Relaxed structures from a DFT study of gaseous AlH2(iBu); name: dihydrido(isobutyl)aluminium

They can include metastable forms and fragments. An ion may have rearranged or come apart. Learned potentials proposed many of the starting structures.

The neutral form of AlH2(iBu) (1 Al, 4 C and 11 H atoms, singlet), relaxed in ωB97X-D3(BJ):
16
pbc="F F F"
Al -1.77 -0.706 -1.136
H -3.065 -0.453 -2.025
H -1.395 -2.208 -0.771
C 1.555 -0.248 -0.459
C 0.521 0.584 0.306
C 0.149 -0.089 1.631
C -0.728 0.844 -0.555
H 1.84 0.241 -1.405
H 2.472 -0.396 0.133
H 1.155 -1.249 -0.701
H 0.991 1.555 0.548
H -0.581 0.516 2.193
H -0.297 -1.084 1.456
H 1.033 -0.232 2.273
H -0.453 1.408 -1.467
H -1.426 1.519 -0.021

The cation of AlH2(iBu) (1 Al, 4 C and 11 H atoms, charge +1, doublet), relaxed in ωB97X-D3(BJ):
16
pbc="F F F"
Al -0.017 -0.631 -2.078
H -1.325 -0.016 -2.663
H 1.335 -1.306 -2.462
C 0.764 0.986 -0.353
C -0.391 0.226 0.329
C -0.215 0.276 1.875
C -0.458 -1.239 -0.027
H 1.738 0.489 -0.227
H 0.842 2.005 0.051
H 0.605 1.212 -1.443
H -1.347 0.71 0.072
H -1.021 -0.273 2.381
H -0.259 1.33 2.19
H 0.754 -0.148 2.177
H -1.428 -1.752 0.002
H 0.422 -1.868 0.176

The anion of AlH2(iBu) (1 Al, 4 C and 11 H atoms, charge -1, doublet), relaxed in ωB97X-D3(BJ):
16
pbc="F F F"
Al -2.478 0.764 -0.035
H -2.062 2.157 0.734
H -3.543 1.047 -1.251
C 1.75 -0.372 -0.65
C 0.484 0.135 0.058
C 0.379 -0.483 1.456
C -0.794 -0.107 -0.758
H 1.86 0.094 -1.644
H 2.667 -0.157 -0.069
H 1.694 -1.465 -0.802
H 0.594 1.229 0.194
H -0.492 -0.08 1.998
H 0.242 -1.577 1.384
H 1.286 -0.292 2.059
H -0.934 -1.199 -0.896
H -0.651 0.305 -1.779
